Relaxed surfaces of Cu4Te5Se (Pmmn)

Miller indices refer to the conventional cell with roughly a = 8.1 Å, b = 8.8 Å, c = 6.7 Å. A slab's termination, or an adsorbate's site, needn't be the most stable one. Unless it was free, the lattice is the bulk crystal's, which may come from another functional.

A (100) slab with O added as an adsorbate (Cu16OSe4Te20), relaxed in r2SCAN with the first 22 atoms held:
41
Lattice="6.7372 0 0 0 8.8114 0 0 0 30.4047" pbc="T T F"
Te 1.399 5.182 6.106
Te 1.399 8.035 6.106
Cu 2.984 6.609 7.492
Te 1.141 2.203 7.664
Se 5.252 6.609 7.94
Cu 6.586 4.526 8.035
Cu 6.586 8.691 8.035
Te 4.964 0.819 9.841
Cu 2.611 2.203 9.76
Te 4.964 3.587 9.841
Cu 3.883 6.609 9.897
Te 1.597 5.227 10.039
Te 1.597 7.99 10.039
Se 1.353 2.203 11.818
Cu 6.691 0.115 11.941
Cu 6.691 4.29 11.941
Te 5.269 6.609 12.023
Cu 2.807 2.203 13.693
Te 5.067 0.818 13.92
Te 5.067 3.587 13.92
Te 1.67 5.224 13.985
Te 1.67 7.993 13.985
Cu 3.925 6.609 14.21
Te 1.42 2.203 15.87
Cu 0.03 4.515 15.966
Cu 0.03 8.703 15.966
Se 5.391 6.609 16.073
Te 5.06 0.804 17.926
Te 5.06 3.602 17.926
Cu 2.768 2.203 17.99
Cu 4.03 6.609 18.038
Te 1.717 5.213 18.077
Te 1.717 8.005 18.077
Cu 0.156 0.183 19.938
Cu 0.156 4.223 19.938
Se 1.538 2.203 20.027
Te 5.697 6.609 20.058
Cu 3.927 2.203 20.211
O 4.645 6.609 21.582
Te 5.319 0.81 21.864
Te 5.319 3.596 21.864
